Relaxed structures from a DFT study of P substituting for Si at the (114)[1-10] symmetric tilt grain boundary in C11b WSi2

They can include metastable forms and reference structures, such as a clean host or a free molecule. Learned potentials proposed many of the starting structures, and made any amorphous part.

A periodic cell (PSi95W48), relaxed in r2SCAN with the first 24 atoms held:
144
Lattice="6.8128 -5.9878 0 6.8128 5.9878 0 0 0 24.0096" pbc="T T T"
Si 7.663 -3.423 0.211
Si 5.392 2.565 0.211
Si 9.934 2.565 0.211
W 2.41 -1.005 0.593
W 6.952 -1.005 0.593
W 11.494 -1.005 0.593
Si 2.732 1.498 1.086
Si 7.274 1.498 1.086
Si 11.815 1.498 1.086
Si 4.811 -1.777 1.706
Si 9.353 -1.777 1.706
Si 7.082 4.211 1.706
Si 1.899 0.114 22.129
Si 6.441 0.114 22.129
Si 10.982 0.114 22.129
Si 6.487 -2.533 22.416
Si 4.215 3.455 22.416
Si 8.757 3.455 22.416
W 6.388 -5.093 22.952
W 4.117 0.895 22.952
W 8.659 0.895 22.952
Si 4.546 -1.522 23.356
Si 9.088 -1.522 23.356
Si 6.817 4.466 23.356
W 7.209 -5.24 2.116
W 4.938 0.748 2.117
W 9.48 0.748 2.116
Si 7.11 -2.684 2.596
Si 4.839 3.304 2.596
Si 9.38 3.304 2.596
Si 2.624 -0.1 3.076
Si 7.166 -0.1 3.076
Si 11.708 -0.1 3.075
W 4.876 -3.525 3.57
W 9.418 -3.525 3.57
W 7.147 2.463 3.57
Si 4.892 -0.941 4.103
Si 9.434 -0.941 4.102
Si 7.163 5.047 4.103
Si 7.154 -4.377 4.55
Si 4.883 1.611 4.551
Si 9.424 1.611 4.55
W 2.624 -1.81 5.066
W 7.165 -1.81 5.065
W 4.894 4.177 5.064
Si 2.62 0.751 5.566
Si 7.162 0.752 5.565
Si 11.704 0.751 5.564
Si 4.893 -2.663 6.043
Si 9.435 -2.664 6.043
Si 7.163 3.326 6.043
W 0.352 -0.089 6.534
W 4.895 -0.089 6.537
W 9.436 -0.089 6.532
Si 7.166 -3.509 7.059
Si 4.895 2.481 7.06
Si 9.437 2.481 7.06
Si 2.621 -0.929 7.548
Si 7.164 -0.931 7.542
Si 11.705 -0.931 7.544
W 2.629 1.619 8.034
W 7.172 1.62 8.033
W 11.713 1.619 8.03
Si 4.88 -1.777 8.521
Si 9.422 -1.779 8.515
Si 7.151 4.211 8.518
Si 7.191 -5.232 8.98
Si 4.922 0.753 8.981
Si 9.466 0.755 8.974
W 7.125 -2.65 9.505
W 4.858 3.328 9.5
W 9.398 3.336 9.504
Si 7.215 -0.118 10.117
Si 11.746 -0.126 10.131
Si 2.666 -0.126 10.153
Si 4.867 -3.474 10.41
Si 9.417 -3.469 10.414
Si 7.141 2.523 10.419
W 9.53 -0.923 10.938
W 7.255 5.073 10.944
W 5.02 -0.928 10.96
Si 6.785 -4.494 11.349
Si 9.055 1.475 11.344
Si 4.519 1.483 11.353
Si 3.634 -2.569 12.171
Si 8.202 -2.554 12.179
Si 5.938 3.422 12.2
W 2.071 1.024 12.63
W 6.623 0.997 12.637
W 11.175 1.02 12.613
Si 1.809 -1.485 13.102
Si 10.885 -1.491 13.094
P 6.382 -1.444 13.107
Si 6.517 -4.238 13.717
Si 4.241 1.791 13.703
Si 8.794 1.789 13.698
W 4.174 -0.747 14.096
W 8.654 -0.744 14.104
W 6.41 5.24 14.117
Si 4.22 -3.303 14.596
Si 8.765 -3.297 14.598
Si 6.496 2.692 14.604
Si 1.916 0.104 15.083
Si 6.451 0.134 15.122
Si 10.996 0.104 15.08
W 6.469 -2.445 15.542
W 4.191 3.532 15.571
W 8.742 3.531 15.57
Si 6.458 -5.045 16.107
Si 4.183 0.947 16.102
Si 8.731 0.949 16.105
Si 4.197 -1.61 16.544
Si 8.735 -1.609 16.549
Si 6.465 4.38 16.554
W 8.725 -4.176 17.064
W 6.457 1.817 17.071
W 11.001 1.811 17.062
Si 1.921 -0.754 17.569
Si 6.462 -0.755 17.572
Si 11.003 -0.754 17.569
Si 6.462 -3.329 18.046
Si 4.189 2.66 18.048
Si 8.734 2.661 18.048
W 4.19 0.085 18.53
W 8.732 0.085 18.532
W 13.274 0.087 18.534
Si 4.191 -2.487 19.063
Si 8.733 -2.488 19.064
Si 6.462 3.502 19.067
Si 1.924 0.924 19.547
Si 6.466 0.925 19.548
Si 11.008 0.924 19.547
W 1.92 -1.627 20.032
W 6.461 -1.626 20.029
W 11.002 -1.627 20.032
Si 6.478 -4.221 20.522
Si 4.207 1.766 20.522
Si 8.749 1.766 20.522
Si 4.176 -0.766 20.982
Si 8.718 -0.766 20.982
Si 6.447 5.222 20.983
W 4.231 -3.345 21.5
W 8.772 -3.346 21.5
W 6.502 2.642 21.501

A periodic cell (PSi95W48), relaxed in r2SCAN with the first 24 atoms held:
144
Lattice="6.8128 -5.9878 0 6.8128 5.9878 0 0 0 24.0096" pbc="T T T"
Si 7.663 -3.423 0.211
Si 5.392 2.565 0.211
Si 9.934 2.565 0.211
W 2.41 -1.005 0.593
W 6.952 -1.005 0.593
W 11.494 -1.005 0.593
Si 2.732 1.498 1.086
Si 7.274 1.498 1.086
Si 11.815 1.498 1.086
Si 4.811 -1.777 1.706
Si 9.353 -1.777 1.706
Si 7.082 4.211 1.706
Si 1.899 0.114 22.129
Si 6.441 0.114 22.129
Si 10.982 0.114 22.129
Si 6.487 -2.533 22.416
Si 4.215 3.455 22.416
Si 8.757 3.455 22.416
W 6.388 -5.093 22.952
W 4.117 0.895 22.952
W 8.659 0.895 22.952
Si 4.546 -1.522 23.356
Si 9.088 -1.522 23.356
Si 6.817 4.466 23.356
W 7.205 -5.241 2.112
W 4.934 0.747 2.113
W 9.477 0.748 2.113
Si 7.106 -2.684 2.594
Si 4.835 3.304 2.595
Si 9.377 3.304 2.595
Si 2.619 -0.101 3.074
Si 7.161 -0.1 3.074
Si 11.703 -0.101 3.075
W 4.871 -3.526 3.568
W 9.413 -3.526 3.567
W 7.142 2.462 3.568
Si 4.885 -0.941 4.1
Si 9.427 -0.941 4.101
Si 7.156 5.046 4.101
Si 7.147 -4.379 4.546
Si 4.876 1.61 4.548
Si 9.418 1.61 4.548
W 2.615 -1.811 5.06
W 7.157 -1.811 5.056
W 4.887 4.178 5.061
Si 2.61 0.751 5.562
Si 7.153 0.751 5.562
Si 11.695 0.75 5.562
Si 4.883 -2.665 6.038
Si 9.425 -2.663 6.039
Si 7.154 3.324 6.041
W 0.34 -0.091 6.529
W 4.884 -0.089 6.526
W 9.428 -0.088 6.531
Si 7.153 -3.506 7.049
Si 4.883 2.481 7.059
Si 9.427 2.482 7.057
Si 2.61 -0.93 7.543
Si 7.153 -0.931 7.534
Si 11.692 -0.934 7.545
W 2.619 1.615 8.021
W 7.158 1.619 8.027
W 11.695 1.615 8.03
Si 4.861 -1.779 8.505
Si 9.407 -1.781 8.514
Si 7.137 4.208 8.518
Si 7.176 -5.237 8.97
Si 4.905 0.755 8.975
Si 9.444 0.756 8.977
W 7.118 -2.661 9.454
W 4.837 3.33 9.501
W 9.388 3.331 9.492
Si 2.65 -0.131 10.136
Si 7.189 -0.123 10.122
Si 11.734 -0.131 10.137
Si 4.874 -3.463 10.415
Si 9.362 -3.472 10.408
Si 7.135 2.517 10.41
W 4.989 -0.927 10.932
W 7.245 5.072 10.946
W 9.501 -0.928 10.967
Si 6.799 -4.489 11.334
Si 4.503 1.484 11.346
Si 9.066 1.5 11.35
Si 3.7 -2.564 12.219
Si 5.954 3.41 12.204
P 8.352 -2.495 12.318
W 6.63 1.003 12.618
W 11.181 1.005 12.615
W 2.062 1.073 12.628
Si 1.822 -1.483 13.081
Si 6.394 -1.522 13.055
Si 10.934 -1.491 13.118
Si 6.529 -4.223 13.708
Si 4.261 1.786 13.706
Si 8.799 1.785 13.705
W 4.153 -0.737 14.101
W 8.717 -0.734 14.136
W 6.43 5.245 14.124
Si 4.238 -3.297 14.601
Si 6.511 2.685 14.604
Si 8.777 -3.308 14.651
Si 1.931 0.098 15.085
Si 6.469 0.098 15.075
Si 11.01 0.109 15.093
W 6.48 -2.457 15.562
W 4.205 3.527 15.581
W 8.75 3.529 15.573
Si 6.47 -5.045 16.108
Si 4.2 0.944 16.104
Si 8.739 0.949 16.109
Si 4.206 -1.607 16.545
Si 8.748 -1.607 16.567
Si 6.478 4.378 16.556
W 8.738 -4.18 17.078
W 6.466 1.808 17.069
W 11.012 1.811 17.069
Si 1.93 -0.756 17.57
Si 6.469 -0.755 17.568
Si 11.014 -0.754 17.575
Si 6.47 -3.33 18.05
Si 8.741 2.66 18.048
Si 4.201 2.657 18.053
W 4.199 0.084 18.535
W 8.739 0.085 18.539
W 13.282 0.084 18.539
Si 4.197 -2.487 19.064
Si 8.74 -2.489 19.07
Si 6.469 3.499 19.066
Si 6.472 0.924 19.547
Si 11.014 0.925 19.549
Si 1.931 0.922 19.551
W 1.925 -1.628 20.034
W 6.467 -1.627 20.033
W 11.008 -1.628 20.035
Si 6.481 -4.222 20.523
Si 4.211 1.765 20.524
Si 8.753 1.766 20.523
Si 4.18 -0.766 20.983
Si 8.721 -0.766 20.984
Si 6.451 5.222 20.984
W 4.234 -3.345 21.502
W 8.775 -3.346 21.504
W 6.504 2.642 21.503

A periodic cell (PSi95W48), relaxed in r2SCAN with the first 24 atoms held:
144
Lattice="6.8128 -5.9878 0 6.8128 5.9878 0 0 0 24.0096" pbc="T T T"
Si 7.663 -3.423 0.211
Si 5.392 2.565 0.211
Si 9.934 2.565 0.211
W 2.41 -1.005 0.593
W 6.952 -1.005 0.593
W 11.494 -1.005 0.593
Si 2.732 1.498 1.086
Si 7.274 1.498 1.086
Si 11.815 1.498 1.086
Si 4.811 -1.777 1.706
Si 9.353 -1.777 1.706
Si 7.082 4.211 1.706
Si 1.899 0.114 22.129
Si 6.441 0.114 22.129
Si 10.982 0.114 22.129
Si 6.487 -2.533 22.416
Si 4.215 3.455 22.416
Si 8.757 3.455 22.416
W 6.388 -5.093 22.952
W 4.117 0.895 22.952
W 8.659 0.895 22.952
Si 4.546 -1.522 23.356
Si 9.088 -1.522 23.356
Si 6.817 4.466 23.356
W 7.203 -5.238 2.116
W 4.932 0.751 2.117
W 9.474 0.75 2.117
Si 7.104 -2.682 2.593
Si 4.833 3.308 2.596
Si 9.375 3.308 2.596
Si 2.616 -0.096 3.075
Si 7.159 -0.095 3.075
Si 11.701 -0.096 3.075
W 4.867 -3.52 3.571
W 9.41 -3.52 3.572
W 7.139 2.469 3.575
Si 4.881 -0.933 4.101
Si 9.422 -0.934 4.102
Si 7.151 5.053 4.103
Si 7.142 -4.37 4.548
Si 4.871 1.619 4.549
Si 9.413 1.618 4.549
W 2.61 -1.801 5.064
W 7.152 -1.802 5.059
W 4.881 4.186 5.066
Si 2.603 0.762 5.564
Si 7.147 0.764 5.566
Si 11.689 0.761 5.563
Si 4.875 -2.653 6.037
Si 9.419 -2.653 6.04
Si 7.147 3.333 6.049
W 0.335 -0.078 6.534
W 4.88 -0.075 6.533
W 9.417 -0.075 6.536
Si 7.147 -3.494 7.059
Si 4.881 2.497 7.063
Si 9.412 2.496 7.059
Si 2.6 -0.914 7.54
Si 7.145 -0.933 7.513
Si 11.687 -0.917 7.543
W 2.601 1.635 8.033
W 7.146 1.619 8.049
W 11.692 1.634 8.028
Si 4.855 -1.762 8.503
Si 9.412 -1.763 8.511
Si 7.133 4.224 8.521
Si 7.159 -5.221 8.98
Si 4.855 0.779 8.971
Si 9.459 0.787 8.974
W 7.114 -2.612 9.486
W 4.842 3.35 9.499
W 9.389 3.359 9.489
P 7.161 -0.158 10.123
Si 2.629 -0.11 10.132
Si 11.7 -0.116 10.122
Si 4.864 -3.451 10.409
Si 9.4 -3.443 10.418
Si 7.145 2.558 10.428
W 4.978 -0.884 10.927
W 9.436 -0.861 10.937
W 7.21 5.105 10.953
Si 6.826 -4.435 11.353
Si 4.541 1.536 11.367
Si 9.132 1.583 11.36
Si 3.74 -2.551 12.25
Si 5.965 3.416 12.241
Si 8.258 -2.566 12.258
W 2.145 1.013 12.595
W 6.727 0.99 12.556
W 11.258 1.007 12.58
Si 1.818 -1.501 13.077
Si 6.353 -1.512 13.093
Si 10.89 -1.494 13.075
Si 6.561 -4.219 13.719
Si 4.278 1.772 13.719
Si 8.838 1.771 13.715
W 4.153 -0.756 14.122
W 8.693 -0.753 14.125
W 6.429 5.23 14.125
Si 4.263 -3.314 14.604
Si 8.802 -3.312 14.61
Si 6.534 2.674 14.595
Si 1.925 0.09 15.079
Si 6.468 0.096 15.072
Si 11.013 0.09 15.076
W 6.491 -2.468 15.575
W 4.221 3.518 15.573
W 8.762 3.517 15.57
Si 6.474 -5.057 16.109
Si 4.203 0.93 16.11
Si 8.745 0.93 16.109
Si 4.214 -1.619 16.556
Si 8.756 -1.62 16.56
Si 6.488 4.366 16.557
W 8.744 -4.188 17.067
W 6.472 1.801 17.061
W 11.015 1.8 17.064
Si 1.935 -0.763 17.57
Si 6.477 -0.762 17.569
Si 11.019 -0.762 17.569
Si 6.475 -3.337 18.049
Si 4.205 2.652 18.047
Si 8.747 2.651 18.047
W 4.202 0.078 18.537
W 8.744 0.079 18.537
W 13.287 0.077 18.536
Si 4.201 -2.495 19.065
Si 8.743 -2.495 19.066
Si 6.472 3.493 19.065
Si 1.934 0.918 19.548
Si 6.475 0.919 19.547
Si 11.018 0.918 19.547
W 1.927 -1.633 20.032
W 6.469 -1.632 20.033
W 11.011 -1.632 20.032
Si 6.484 -4.226 20.523
Si 4.213 1.762 20.523
Si 8.755 1.762 20.523
Si 4.182 -0.769 20.983
Si 8.723 -0.769 20.983
Si 6.452 5.218 20.983
W 4.235 -3.348 21.502
W 8.777 -3.348 21.502
W 6.506 2.64 21.501

A periodic cell (PSi95W48), relaxed in r2SCAN with the first 24 atoms held:
144
Lattice="6.8128 -5.9878 0 6.8128 5.9878 0 0 0 24.0096" pbc="T T T"
Si 7.663 -3.423 0.211
Si 5.392 2.565 0.211
Si 9.934 2.565 0.211
W 2.41 -1.005 0.593
W 6.952 -1.005 0.593
W 11.494 -1.005 0.593
Si 2.732 1.498 1.086
Si 7.274 1.498 1.086
Si 11.815 1.498 1.086
Si 4.811 -1.777 1.706
Si 9.353 -1.777 1.706
Si 7.082 4.211 1.706
Si 1.899 0.114 22.129
Si 6.441 0.114 22.129
Si 10.982 0.114 22.129
Si 6.487 -2.533 22.416
Si 4.215 3.455 22.416
Si 8.757 3.455 22.416
W 6.388 -5.093 22.952
W 4.117 0.895 22.952
W 8.659 0.895 22.952
Si 4.546 -1.522 23.356
Si 9.088 -1.522 23.356
Si 6.817 4.466 23.356
W 7.209 -5.238 2.115
W 4.938 0.75 2.115
W 9.48 0.75 2.115
Si 7.109 -2.681 2.596
Si 4.838 3.307 2.596
Si 9.38 3.307 2.596
Si 2.623 -0.097 3.075
Si 7.165 -0.097 3.075
Si 11.707 -0.097 3.075
W 4.876 -3.521 3.57
W 9.417 -3.522 3.569
W 7.147 2.466 3.569
Si 4.89 -0.936 4.101
Si 9.432 -0.936 4.102
Si 7.162 5.052 4.102
Si 7.152 -4.372 4.55
Si 4.881 1.616 4.549
Si 9.423 1.616 4.55
W 2.622 -1.804 5.063
W 7.164 -1.804 5.062
W 4.893 4.184 5.062
Si 2.618 0.759 5.564
Si 7.16 0.759 5.564
Si 11.702 0.758 5.564
Si 4.891 -2.656 6.042
Si 9.432 -2.656 6.041
Si 7.162 3.333 6.042
W 0.351 -0.08 6.532
W 4.893 -0.081 6.531
W 9.435 -0.08 6.532
Si 7.164 -3.497 7.059
Si 4.893 2.491 7.058
Si 9.435 2.492 7.06
Si 2.62 -0.92 7.546
Si 7.162 -0.92 7.543
Si 11.704 -0.921 7.543
W 2.626 1.63 8.031
W 7.169 1.63 8.029
W 11.71 1.63 8.032
Si 4.878 -1.766 8.515
Si 9.422 -1.766 8.513
Si 7.15 4.221 8.517
Si 7.19 -5.225 8.972
Si 4.918 0.764 8.973
Si 9.456 0.769 8.977
W 7.128 -2.641 9.5
W 4.856 3.344 9.492
W 9.397 3.347 9.499
Si 2.658 -0.111 10.145
Si 7.202 -0.11 10.132
Si 11.744 -0.119 10.13
Si 4.867 -3.457 10.412
Si 9.42 -3.453 10.413
Si 7.137 2.532 10.417
W 4.988 -0.906 10.939
W 9.526 -0.899 10.94
W 7.253 5.087 10.949
Si 6.814 -4.469 11.326
Si 4.538 1.508 11.341
Si 9.079 1.514 11.347
Si 3.687 -2.554 12.206
Si 8.245 -2.546 12.206
Si 5.966 3.437 12.226
W 2.066 1.023 12.644
W 6.644 1.019 12.613
W 11.186 1.023 12.636
Si 1.809 -1.494 13.097
Si 6.356 -1.475 13.069
Si 10.895 -1.492 13.087
P 6.505 -4.266 13.688
Si 4.257 1.781 13.698
Si 8.799 1.779 13.705
W 4.147 -0.751 14.111
W 8.679 -0.751 14.117
W 6.421 5.269 14.13
Si 4.2 -3.301 14.614
Si 8.797 -3.301 14.608
Si 6.503 2.676 14.607
Si 1.93 0.089 15.099
Si 6.455 0.091 15.081
Si 10.984 0.09 15.095
W 6.469 -2.487 15.547
W 4.205 3.524 15.574
W 8.738 3.523 15.576
Si 6.46 -5.061 16.122
Si 4.192 0.937 16.103
Si 8.727 0.936 16.106
Si 4.204 -1.618 16.553
Si 8.733 -1.619 16.553
Si 6.469 4.371 16.559
W 8.728 -4.184 17.065
W 6.459 1.8 17.067
W 11.003 1.803 17.068
Si 1.923 -0.762 17.573
Si 6.464 -0.766 17.562
Si 11.005 -0.762 17.573
Si 6.464 -3.334 18.043
Si 4.194 2.653 18.048
Si 8.734 2.652 18.05
W 4.193 0.079 18.532
W 8.732 0.078 18.534
W 13.276 0.078 18.541
Si 4.192 -2.494 19.066
Si 8.735 -2.494 19.066
Si 6.463 3.494 19.067
Si 1.925 0.919 19.548
Si 6.467 0.918 19.547
Si 11.009 0.919 19.549
W 1.921 -1.632 20.033
W 6.462 -1.632 20.029
W 11.003 -1.632 20.033
Si 6.479 -4.224 20.523
Si 4.208 1.763 20.523
Si 8.749 1.763 20.523
Si 4.178 -0.769 20.983
Si 8.718 -0.769 20.983
Si 6.448 5.218 20.985
W 4.231 -3.348 21.501
W 8.773 -3.348 21.501
W 6.502 2.639 21.502

A periodic cell (PSi95W48), relaxed in r2SCAN with the first 24 atoms held:
144
Lattice="6.8128 -5.9878 0 6.8128 5.9878 0 0 0 24.0096" pbc="T T T"
Si 7.663 -3.423 0.211
Si 5.392 2.565 0.211
Si 9.934 2.565 0.211
W 2.41 -1.005 0.593
W 6.952 -1.005 0.593
W 11.494 -1.005 0.593
Si 2.732 1.498 1.086
Si 7.274 1.498 1.086
Si 11.815 1.498 1.086
Si 4.811 -1.777 1.706
Si 9.353 -1.777 1.706
Si 7.082 4.211 1.706
Si 1.899 0.114 22.129
Si 6.441 0.114 22.129
Si 10.982 0.114 22.129
Si 6.487 -2.533 22.416
Si 4.215 3.455 22.416
Si 8.757 3.455 22.416
W 6.388 -5.093 22.952
W 4.117 0.895 22.952
W 8.659 0.895 22.952
Si 4.546 -1.522 23.356
Si 9.088 -1.522 23.356
Si 6.817 4.466 23.356
W 7.202 -5.239 2.116
W 4.932 0.748 2.116
W 9.473 0.749 2.116
Si 7.104 -2.683 2.596
Si 4.833 3.305 2.595
Si 9.375 3.306 2.596
Si 2.616 -0.098 3.076
Si 7.158 -0.098 3.075
Si 11.699 -0.099 3.075
W 4.867 -3.523 3.571
W 9.409 -3.523 3.571
W 7.138 2.465 3.571
Si 4.88 -0.938 4.102
Si 9.421 -0.938 4.102
Si 7.15 5.049 4.102
Si 7.142 -4.374 4.55
Si 4.87 1.613 4.55
Si 9.411 1.614 4.55
W 2.609 -1.806 5.064
W 7.151 -1.806 5.064
W 4.879 4.18 5.062
Si 2.603 0.756 5.567
Si 7.145 0.756 5.564
Si 11.687 0.755 5.561
Si 4.875 -2.657 6.04
Si 9.416 -2.659 6.043
Si 7.145 3.33 6.043
W 0.332 -0.085 6.532
W 4.877 -0.084 6.533
W 9.418 -0.084 6.533
Si 7.146 -3.498 7.062
Si 4.875 2.485 7.061
Si 9.414 2.493 7.062
Si 2.6 -0.922 7.546
Si 7.143 -0.926 7.545
Si 11.682 -0.932 7.532
W 2.602 1.624 8.037
W 7.146 1.626 8.031
W 11.688 1.624 8.029
Si 4.862 -1.772 8.514
Si 9.398 -1.77 8.518
Si 7.13 4.219 8.525
Si 7.157 -5.226 8.964
Si 4.893 0.756 8.978
Si 9.422 0.769 8.975
W 7.111 -2.66 9.503
W 4.837 3.334 9.497
W 9.374 3.349 9.499
Si 2.627 -0.125 10.142
Si 7.179 -0.121 10.124
Si 11.684 -0.135 10.063
Si 4.844 -3.469 10.404
Si 9.413 -3.442 10.421
Si 7.131 2.522 10.415
W 4.969 -0.922 10.936
W 9.488 -0.889 10.944
W 7.171 5.138 10.955
P 6.841 -4.462 11.361
Si 4.524 1.491 11.355
Si 9.106 1.536 11.366
Si 3.713 -2.578 12.242
Si 5.943 3.408 12.21
Si 8.283 -2.532 12.277
W 11.313 0.986 12.537
W 2.081 1.036 12.611
W 6.679 1.001 12.593
Si 1.816 -1.5 13.07
Si 6.368 -1.505 13.081
Si 10.895 -1.496 13.084
Si 6.588 -4.203 13.716
Si 4.257 1.773 13.713
Si 8.804 1.794 13.711
W 4.167 -0.752 14.113
W 8.699 -0.739 14.131
W 6.434 5.243 14.116
Si 4.267 -3.311 14.592
Si 8.799 -3.296 14.621
Si 6.522 2.682 14.598
Si 1.934 0.095 15.08
Si 6.47 0.099 15.08
Si 11.014 0.1 15.068
W 6.489 -2.463 15.576
W 4.222 3.527 15.574
W 8.764 3.522 15.57
Si 6.478 -5.052 16.109
Si 4.207 0.938 16.106
Si 8.747 0.939 16.109
Si 4.215 -1.614 16.551
Si 8.757 -1.611 16.562
Si 6.487 4.371 16.556
W 8.747 -4.183 17.07
W 6.472 1.806 17.065
W 11.017 1.806 17.056
Si 1.936 -0.758 17.568
Si 6.478 -0.757 17.571
Si 11.021 -0.757 17.567
Si 6.477 -3.331 18.047
Si 4.206 2.657 18.048
Si 8.748 2.656 18.046
W 4.203 0.081 18.534
W 8.745 0.083 18.537
W 13.288 0.082 18.535
Si 4.203 -2.491 19.063
Si 8.744 -2.491 19.066
Si 6.473 3.497 19.065
Si 1.935 0.921 19.548
Si 6.476 0.922 19.547
Si 11.018 0.922 19.545
W 1.928 -1.63 20.032
W 6.47 -1.63 20.032
W 11.012 -1.629 20.032
Si 6.485 -4.224 20.523
Si 4.214 1.764 20.523
Si 8.756 1.764 20.523
Si 4.182 -0.768 20.982
Si 8.724 -0.767 20.983
Si 6.453 5.22 20.983
W 4.236 -3.346 21.5
W 8.777 -3.347 21.502
W 6.506 2.641 21.501

A periodic cell (PSi95W48), relaxed in r2SCAN with the first 24 atoms held:
144
Lattice="6.8128 -5.9878 0 6.8128 5.9878 0 0 0 24.0096" pbc="T T T"
Si 7.663 -3.423 0.211
Si 5.392 2.565 0.211
Si 9.934 2.565 0.211
W 2.41 -1.005 0.593
W 6.952 -1.005 0.593
W 11.494 -1.005 0.593
Si 2.732 1.498 1.086
Si 7.274 1.498 1.086
Si 11.815 1.498 1.086
Si 4.811 -1.777 1.706
Si 9.353 -1.777 1.706
Si 7.082 4.211 1.706
Si 1.899 0.114 22.129
Si 6.441 0.114 22.129
Si 10.982 0.114 22.129
Si 6.487 -2.533 22.416
Si 4.215 3.455 22.416
Si 8.757 3.455 22.416
W 6.388 -5.093 22.952
W 4.117 0.895 22.952
W 8.659 0.895 22.952
Si 4.546 -1.522 23.356
Si 9.088 -1.522 23.356
Si 6.817 4.466 23.356
W 7.204 -5.239 2.117
W 4.934 0.749 2.117
W 9.476 0.749 2.121
Si 7.105 -2.682 2.594
Si 4.835 3.306 2.594
Si 9.377 3.305 2.595
Si 2.619 -0.099 3.074
Si 7.161 -0.098 3.074
Si 11.703 -0.098 3.074
W 4.87 -3.522 3.574
W 9.412 -3.523 3.57
W 7.141 2.465 3.574
Si 4.884 -0.937 4.101
Si 9.426 -0.933 4.105
Si 7.156 5.05 4.101
Si 7.145 -4.374 4.547
Si 4.876 1.613 4.547
Si 9.417 1.612 4.555
W 2.615 -1.807 5.065
W 7.158 -1.804 5.067
W 4.883 4.183 5.066
Si 2.61 0.753 5.563
Si 7.156 0.756 5.565
Si 11.689 0.756 5.564
Si 4.88 -2.657 6.041
Si 9.424 -2.673 6.015
Si 7.155 3.331 6.042
W 0.347 -0.081 6.532
W 4.878 -0.081 6.532
W 9.426 -0.096 6.55
Si 7.145 -3.503 7.05
Si 4.89 2.485 7.051
Si 9.424 2.488 7.059
Si 2.609 -0.923 7.545
Si 7.125 -0.917 7.536
Si 11.721 -0.92 7.533
W 7.157 1.625 8.033
W 11.697 1.624 8.03
W 2.613 1.656 8.032
Si 4.867 -1.769 8.518
P 9.412 -1.781 8.541
Si 7.14 4.218 8.52
Si 7.175 -5.22 8.976
Si 4.899 0.766 8.976
Si 9.443 0.794 8.985
W 7.143 -2.635 9.473
W 4.822 3.349 9.47
W 9.387 3.344 9.495
Si 2.644 -0.124 10.136
Si 7.18 -0.109 10.142
Si 11.74 -0.109 10.132
Si 4.869 -3.457 10.414
Si 7.134 2.536 10.422
Si 9.397 -3.499 10.451
W 4.967 -0.905 10.94
W 9.515 -0.924 10.9
W 7.232 5.089 10.942
Si 6.814 -4.458 11.353
Si 4.547 1.52 11.351
Si 9.068 1.493 11.357
Si 3.683 -2.568 12.214
Si 8.254 -2.551 12.242
Si 5.976 3.429 12.24
W 2.118 1.01 12.608
W 6.647 1.015 12.613
W 11.204 1.005 12.595
Si 1.813 -1.498 13.091
Si 6.355 -1.496 13.086
Si 10.893 -1.499 13.077
Si 6.538 -4.21 13.71
Si 4.269 1.779 13.712
Si 8.805 1.781 13.71
W 4.152 -0.748 14.117
W 8.695 -0.746 14.115
W 6.423 5.243 14.121
Si 4.244 -3.304 14.6
Si 8.787 -3.306 14.608
Si 6.514 2.683 14.61
Si 1.923 0.097 15.085
Si 6.464 0.097 15.082
Si 11.006 0.097 15.079
W 6.481 -2.464 15.572
W 4.209 3.524 15.574
W 8.752 3.524 15.575
Si 6.467 -5.05 16.107
Si 4.197 0.938 16.107
Si 8.739 0.939 16.107
Si 4.207 -1.614 16.553
Si 8.748 -1.613 16.553
Si 6.477 4.374 16.556
W 8.737 -4.183 17.068
W 6.467 1.805 17.069
W 11.008 1.805 17.066
Si 1.929 -0.759 17.57
Si 6.471 -0.759 17.57
Si 11.012 -0.758 17.569
Si 6.47 -3.332 18.047
Si 4.199 2.656 18.047
Si 8.741 2.655 18.048
W 4.198 0.081 18.537
W 8.739 0.081 18.536
W 13.281 0.081 18.537
Si 4.197 -2.491 19.065
Si 8.739 -2.491 19.065
Si 6.468 3.496 19.066
Si 1.93 0.921 19.548
Si 6.471 0.921 19.548
Si 11.013 0.922 19.547
W 1.924 -1.63 20.034
W 6.466 -1.63 20.033
W 11.008 -1.63 20.034
Si 6.482 -4.224 20.523
Si 4.211 1.764 20.523
Si 8.753 1.764 20.523
Si 4.179 -0.768 20.983
Si 8.721 -0.768 20.983
Si 6.45 5.22 20.983
W 4.233 -3.347 21.503
W 8.775 -3.347 21.503
W 6.504 2.641 21.503
